Relaxed structures from a DFT study of Cl2 adsorbed on hydroxylated anatase TiO2(001), with 4.7 terminal OH per nm²

They can include metastable forms and reference structures, such as a clean host or a free molecule. Learned potentials proposed many of the starting structures, and made any amorphous part.

A slab (Cl2H12O78Ti36), relaxed in r2SCAN+rVV10 with the first 63 atoms held:
128
Lattice="11.3252 0 0 0 11.3252 0 0 0 29" pbc="T T F"
H 8.209 0.358 5
H 1.219 0.565 5.51
H 5.074 3.08 5.616
O 7.602 0.597 5.709
H 11.316 2.146 5.725
O 0.296 0.587 5.818
O 3.492 0.589 5.821
H 3.692 1.567 5.768
H 7.426 2.144 5.76
O 11.254 3.138 5.788
O 4.137 3.077 5.883
O 7.269 3.125 5.881
O 0.017 5.879 6.621
O 3.733 5.895 6.627
O 7.56 5.909 6.598
O 11.28 9.149 6.622
O 3.805 9.166 6.598
O 7.571 9.197 6.658
Ti 11.31 4.165 7.205
Ti 3.755 10.856 7.22
Ti 7.536 10.867 7.233
Ti 3.772 4.221 7.28
Ti 7.527 4.213 7.252
Ti 11.322 10.812 7.269
Ti -0.001 7.499 7.414
Ti 3.772 7.538 7.405
Ti 7.549 7.511 7.417
O 9.453 11.131 7.65
O 5.666 11.151 7.643
O 1.909 3.917 7.657
O 9.411 4.004 7.693
O 5.644 4.198 7.778
O 5.663 7.532 7.775
O 9.434 7.519 7.785
O 1.884 7.566 7.78
O 1.871 10.9 7.752
O 3.765 3.738 9.233
O 7.541 3.722 9.218
O 11.323 3.737 9.187
O 7.551 11.246 9.197
O 11.315 11.25 9.237
O 3.781 11.277 9.204
O 3.774 7.502 9.328
O 7.546 7.479 9.333
O 11.324 7.494 9.337
Ti 1.874 3.714 9.639
Ti 9.431 3.734 9.633
Ti 5.655 11.305 9.639
Ti 9.438 11.298 9.65
Ti 5.659 3.75 9.663
Ti 1.887 7.501 9.727
Ti 5.658 7.518 9.728
Ti 9.437 7.51 9.728
Ti 1.89 11.271 9.658
O 1.877 1.839 10.058
O 5.665 1.846 10.059
O 9.434 1.844 10.06
O 1.883 5.615 10.093
O 5.657 5.631 10.125
O 9.435 5.617 10.103
O 1.894 9.389 10.119
O 5.66 9.404 10.093
O 9.427 9.398 10.096
O 5.645 11.286 11.606
O 9.443 11.294 11.634
O 1.873 3.721 11.672
O 5.661 3.722 11.694
O 9.432 3.723 11.68
O 1.883 7.511 11.67
O 5.664 7.516 11.698
O 9.43 7.509 11.688
O 1.881 11.295 11.659
Ti 1.883 9.414 12.039
Ti 5.66 9.409 12.03
Ti 9.432 9.414 12.03
Ti 5.657 1.83 12.079
Ti 1.878 1.862 12.113
Ti 9.429 1.862 12.096
Ti 1.878 5.612 12.096
Ti 5.67 5.589 12.125
Ti 9.433 5.599 12.125
O 3.77 9.402 12.434
O 7.546 9.41 12.424
O 11.322 9.381 12.431
O 3.76 1.834 12.537
O 7.548 1.815 12.502
O 3.776 5.617 12.528
O 11.323 5.595 12.54
O 11.317 1.815 12.559
O 7.542 5.614 12.574
O 5.666 1.441 13.974
O 1.894 6.037 13.991
O 1.881 9.427 13.993
O 9.436 9.445 13.978
O 5.659 9.471 13.979
O 1.886 1.728 14.107
O 9.405 1.679 14.074
O 5.633 5.792 14.112
O 9.454 5.874 14.066
Ti 3.773 9.425 14.349
Ti 7.546 9.405 14.349
Ti 11.319 9.41 14.347
Ti 3.787 1.418 14.504
Ti 7.539 1.383 14.481
Ti 11.313 1.442 14.534
Ti 0.009 6.094 14.509
Ti 3.771 6.097 14.474
Ti 7.558 6.056 14.559
O 3.807 7.776 15.114
O 7.532 7.776 15.125
O 11.304 7.8 15.145
O 0.002 11.103 15.113
O 3.736 11.071 15.139
O 7.577 11.051 15.147
O 4.145 2.492 15.922
O 7.193 2.506 15.891
O 3.434 4.941 15.877
O 0.231 5.02 15.893
O 11.169 2.495 16.031
H 3.916 3.473 15.957
H 0.031 4.049 16.026
O 7.616 5.051 15.992
H 7.555 4.06 16.051
H 6.256 2.503 16.163
H 2.503 4.929 16.161
H 11.23 2.111 16.919
Cl 2.51 1.78 17.672
Cl 0.964 1.285 18.894

A slab (Cl2H12O78Ti36), relaxed in r2SCAN+rVV10 with the first 63 atoms held:
128
Lattice="11.3252 0 0 0 11.3252 0 0 0 29" pbc="T T F"
H 8.209 0.358 5
H 1.219 0.565 5.51
H 5.074 3.08 5.616
O 7.602 0.597 5.709
H 11.316 2.146 5.725
O 0.296 0.587 5.818
O 3.492 0.589 5.821
H 3.692 1.567 5.768
H 7.426 2.144 5.76
O 11.254 3.138 5.788
O 4.137 3.077 5.883
O 7.269 3.125 5.881
O 0.017 5.879 6.621
O 3.733 5.895 6.627
O 7.56 5.909 6.598
O 11.28 9.149 6.622
O 3.805 9.166 6.598
O 7.571 9.197 6.658
Ti 11.31 4.165 7.205
Ti 3.755 10.856 7.22
Ti 7.536 10.867 7.233
Ti 3.772 4.221 7.28
Ti 7.527 4.213 7.252
Ti 11.322 10.812 7.269
Ti -0.001 7.499 7.414
Ti 3.772 7.538 7.405
Ti 7.549 7.511 7.417
O 9.453 11.131 7.65
O 5.666 11.151 7.643
O 1.909 3.917 7.657
O 9.411 4.004 7.693
O 5.644 4.198 7.778
O 5.663 7.532 7.775
O 9.434 7.519 7.785
O 1.884 7.566 7.78
O 1.871 10.9 7.752
O 3.765 3.738 9.233
O 7.541 3.722 9.218
O 11.323 3.737 9.187
O 7.551 11.246 9.197
O 11.315 11.25 9.237
O 3.781 11.277 9.204
O 3.774 7.502 9.328
O 7.546 7.479 9.333
O 11.324 7.494 9.337
Ti 1.874 3.714 9.639
Ti 9.431 3.734 9.633
Ti 5.655 11.305 9.639
Ti 9.438 11.298 9.65
Ti 5.659 3.75 9.663
Ti 1.887 7.501 9.727
Ti 5.658 7.518 9.728
Ti 9.437 7.51 9.728
Ti 1.89 11.271 9.658
O 1.877 1.839 10.058
O 5.665 1.846 10.059
O 9.434 1.844 10.06
O 1.883 5.615 10.093
O 5.657 5.631 10.125
O 9.435 5.617 10.103
O 1.894 9.389 10.119
O 5.66 9.404 10.093
O 9.427 9.398 10.096
O 5.651 11.287 11.609
O 9.442 11.295 11.637
O 1.875 3.722 11.671
O 5.665 3.722 11.693
O 9.428 3.724 11.678
O 1.885 7.511 11.671
O 5.655 7.517 11.698
O 9.429 7.507 11.687
O 1.877 11.293 11.658
Ti 1.881 9.413 12.041
Ti 5.655 9.409 12.031
Ti 9.429 9.414 12.028
Ti 5.655 1.83 12.083
Ti 1.888 1.862 12.105
Ti 9.432 1.865 12.096
Ti 1.88 5.612 12.097
Ti 5.665 5.589 12.125
Ti 9.431 5.601 12.125
O 3.767 9.415 12.436
O 7.543 9.403 12.423
O 11.319 9.376 12.433
O 3.765 1.835 12.529
O 7.554 1.812 12.508
O 11.316 1.817 12.546
O 3.774 5.616 12.531
O 11.321 5.594 12.541
O 7.539 5.617 12.573
O 5.67 1.462 13.983
O 1.891 6.027 13.996
O 1.875 9.41 13.997
O 9.432 9.431 13.97
O 5.658 9.461 13.981
O 1.886 1.727 14.086
O 9.416 1.709 14.092
O 5.63 5.787 14.114
O 9.45 5.863 14.067
Ti 7.543 9.396 14.345
Ti 11.312 9.399 14.348
Ti 3.769 9.429 14.354
Ti 0.007 1.447 14.513
Ti 3.789 1.423 14.517
Ti 7.546 1.39 14.479
Ti 0.006 6.079 14.51
Ti 3.769 6.098 14.484
Ti 7.554 6.048 14.557
O 3.804 7.776 15.119
O 7.532 7.765 15.126
O 11.293 7.782 15.15
O -0.001 11.107 15.074
O 7.576 11.052 15.122
O 3.731 11.062 15.153
O 4.062 2.485 15.913
O 7.212 2.49 15.921
O 0.222 5.011 15.903
O 3.426 4.97 15.905
H 3.859 3.463 15.979
H 0.075 4.034 16.048
H 7.55 4.05 16.05
O 7.614 5.041 15.993
O 11.302 2.465 16.059
H 6.277 2.482 16.194
H 2.492 4.971 16.178
H 10.954 2.051 16.857
Cl 9.649 9.515 17.346
Cl 9.286 0.072 17.886

A slab (Cl2H12O78Ti36), relaxed in r2SCAN+rVV10 with the first 63 atoms held:
128
Lattice="11.3252 0 0 0 11.3252 0 0 0 29" pbc="T T F"
H 8.209 0.358 5
H 1.219 0.565 5.51
H 5.074 3.08 5.616
O 7.602 0.597 5.709
H 11.316 2.146 5.725
O 0.296 0.587 5.818
O 3.492 0.589 5.821
H 3.692 1.567 5.768
H 7.426 2.144 5.76
O 11.254 3.138 5.788
O 4.137 3.077 5.883
O 7.269 3.125 5.881
O 0.017 5.879 6.621
O 3.733 5.895 6.627
O 7.56 5.909 6.598
O 11.28 9.149 6.622
O 3.805 9.166 6.598
O 7.571 9.197 6.658
Ti 11.31 4.165 7.205
Ti 3.755 10.856 7.22
Ti 7.536 10.867 7.233
Ti 3.772 4.221 7.28
Ti 7.527 4.213 7.252
Ti 11.322 10.812 7.269
Ti -0.001 7.499 7.414
Ti 3.772 7.538 7.405
Ti 7.549 7.511 7.417
O 9.453 11.131 7.65
O 5.666 11.151 7.643
O 1.909 3.917 7.657
O 9.411 4.004 7.693
O 5.644 4.198 7.778
O 5.663 7.532 7.775
O 9.434 7.519 7.785
O 1.884 7.566 7.78
O 1.871 10.9 7.752
O 3.765 3.738 9.233
O 7.541 3.722 9.218
O 11.323 3.737 9.187
O 7.551 11.246 9.197
O 11.315 11.25 9.237
O 3.781 11.277 9.204
O 3.774 7.502 9.328
O 7.546 7.479 9.333
O 11.324 7.494 9.337
Ti 1.874 3.714 9.639
Ti 9.431 3.734 9.633
Ti 5.655 11.305 9.639
Ti 9.438 11.298 9.65
Ti 5.659 3.75 9.663
Ti 1.887 7.501 9.727
Ti 5.658 7.518 9.728
Ti 9.437 7.51 9.728
Ti 1.89 11.271 9.658
O 1.877 1.839 10.058
O 5.665 1.846 10.059
O 9.434 1.844 10.06
O 1.883 5.615 10.093
O 5.657 5.631 10.125
O 9.435 5.617 10.103
O 1.894 9.389 10.119
O 5.66 9.404 10.093
O 9.427 9.398 10.096
O 5.641 11.287 11.61
O 9.446 11.294 11.639
O 1.873 3.721 11.671
O 5.668 3.722 11.693
O 9.425 3.724 11.677
O 1.884 7.511 11.671
O 5.661 7.516 11.698
O 9.431 7.507 11.687
O 1.882 11.294 11.656
Ti 1.885 9.413 12.039
Ti 5.656 9.41 12.032
Ti 9.434 9.414 12.031
Ti 5.651 1.831 12.084
Ti 1.886 1.86 12.106
Ti 9.428 1.866 12.094
Ti 1.881 5.611 12.095
Ti 5.668 5.59 12.125
Ti 9.432 5.601 12.125
O 3.769 9.404 12.437
O 7.546 9.411 12.422
O 11.323 9.378 12.435
O 3.761 1.84 12.535
O 7.55 1.801 12.503
O 11.314 1.816 12.545
O 3.777 5.614 12.528
O 11.322 5.591 12.538
O 7.542 5.619 12.576
O 5.669 1.473 13.988
O 1.893 6.033 13.988
O 1.879 9.434 13.99
O 9.436 9.412 13.977
O 5.66 9.465 13.981
O 1.879 1.716 14.092
O 9.409 1.73 14.089
O 5.631 5.787 14.114
O 9.453 5.864 14.069
Ti 7.546 9.399 14.343
Ti 3.771 9.427 14.357
Ti 11.324 9.403 14.351
Ti 3.786 1.425 14.521
Ti 7.544 1.391 14.477
Ti 11.323 1.452 14.512
Ti 0.009 6.083 14.506
Ti 3.771 6.094 14.48
Ti 7.556 6.053 14.559
O 3.803 7.773 15.117
O 7.527 7.772 15.127
O 11.308 7.783 15.145
O 3.749 11.064 15.148
O 7.594 11.055 15.128
O 11.269 11.113 15.071
O 4.043 2.479 15.928
O 7.222 2.494 15.919
O 0.251 5.021 15.903
O 3.41 4.966 15.897
H 3.847 3.459 15.986
H 0.091 4.043 16.034
H 7.551 4.054 16.049
O 7.613 5.045 15.993
O 11.285 2.485 16.052
H 2.469 4.962 16.148
H 6.292 2.479 16.209
H 10.86 2.135 16.842
Cl 1.585 9.484 17.332
Cl 1.868 0.065 17.833

A slab (Cl2H12O78Ti36), relaxed in r2SCAN+rVV10 with the first 63 atoms held:
128
Lattice="11.3252 0 0 0 11.3252 0 0 0 29" pbc="T T F"
H 8.209 0.358 5
H 1.219 0.565 5.51
H 5.074 3.08 5.616
O 7.602 0.597 5.709
H 11.316 2.146 5.725
O 0.296 0.587 5.818
O 3.492 0.589 5.821
H 3.692 1.567 5.768
H 7.426 2.144 5.76
O 11.254 3.138 5.788
O 4.137 3.077 5.883
O 7.269 3.125 5.881
O 0.017 5.879 6.621
O 3.733 5.895 6.627
O 7.56 5.909 6.598
O 11.28 9.149 6.622
O 3.805 9.166 6.598
O 7.571 9.197 6.658
Ti 11.31 4.165 7.205
Ti 3.755 10.856 7.22
Ti 7.536 10.867 7.233
Ti 3.772 4.221 7.28
Ti 7.527 4.213 7.252
Ti 11.322 10.812 7.269
Ti -0.001 7.499 7.414
Ti 3.772 7.538 7.405
Ti 7.549 7.511 7.417
O 9.453 11.131 7.65
O 5.666 11.151 7.643
O 1.909 3.917 7.657
O 9.411 4.004 7.693
O 5.644 4.198 7.778
O 5.663 7.532 7.775
O 9.434 7.519 7.785
O 1.884 7.566 7.78
O 1.871 10.9 7.752
O 3.765 3.738 9.233
O 7.541 3.722 9.218
O 11.323 3.737 9.187
O 7.551 11.246 9.197
O 11.315 11.25 9.237
O 3.781 11.277 9.204
O 3.774 7.502 9.328
O 7.546 7.479 9.333
O 11.324 7.494 9.337
Ti 1.874 3.714 9.639
Ti 9.431 3.734 9.633
Ti 5.655 11.305 9.639
Ti 9.438 11.298 9.65
Ti 5.659 3.75 9.663
Ti 1.887 7.501 9.727
Ti 5.658 7.518 9.728
Ti 9.437 7.51 9.728
Ti 1.89 11.271 9.658
O 1.877 1.839 10.058
O 5.665 1.846 10.059
O 9.434 1.844 10.06
O 1.883 5.615 10.093
O 5.657 5.631 10.125
O 9.435 5.617 10.103
O 1.894 9.389 10.119
O 5.66 9.404 10.093
O 9.427 9.398 10.096
O 5.642 11.288 11.609
O 9.439 11.294 11.636
O 1.87 3.72 11.671
O 5.668 3.721 11.694
O 9.43 3.723 11.68
O 1.884 7.512 11.67
O 5.655 7.516 11.698
O 9.434 7.507 11.687
O 1.885 11.295 11.656
Ti 1.883 9.414 12.04
Ti 5.653 9.409 12.03
Ti 9.432 9.413 12.028
Ti 5.648 1.832 12.081
Ti 1.884 1.861 12.105
Ti 9.431 1.864 12.095
Ti 1.881 5.613 12.096
Ti 5.666 5.59 12.126
Ti 9.437 5.601 12.128
O 3.767 9.408 12.435
O 7.543 9.399 12.417
O 11.321 9.386 12.428
O 3.76 1.839 12.536
O 7.551 1.799 12.504
O 11.314 1.804 12.547
O -0.001 5.594 12.542
O 3.776 5.609 12.53
O 7.543 5.616 12.576
O 5.67 1.473 13.985
O 1.896 6.051 13.986
O 1.878 9.434 13.995
O 9.43 9.427 13.972
O 5.658 9.473 13.977
O 1.878 1.724 14.098
O 9.408 1.713 14.095
O 5.632 5.793 14.112
O 9.455 5.87 14.069
Ti 7.543 9.393 14.337
Ti 11.316 9.413 14.346
Ti 3.77 9.436 14.355
Ti 0.006 1.442 14.516
Ti 3.786 1.43 14.524
Ti 7.543 1.381 14.467
Ti 0.013 6.101 14.513
Ti 3.769 6.105 14.482
Ti 7.557 6.05 14.555
O 3.807 7.785 15.118
O 7.527 7.769 15.122
O 11.303 7.803 15.149
O 7.584 11.054 15.118
O 11.291 11.099 15.102
O 3.74 11.071 15.155
O 4.072 2.496 15.915
O 7.197 2.476 15.939
O 0.263 5.039 15.903
O 3.417 4.977 15.898
O 11.264 2.515 16.016
H 3.859 3.472 15.983
H 0.123 4.05 16
O 7.609 5.038 15.987
H 7.533 4.051 16.058
H 6.258 2.466 16.205
H 2.485 4.987 16.179
H 10.583 2.302 16.674
Cl 8.74 1.506 17.846
Cl 10.007 0.728 19.204
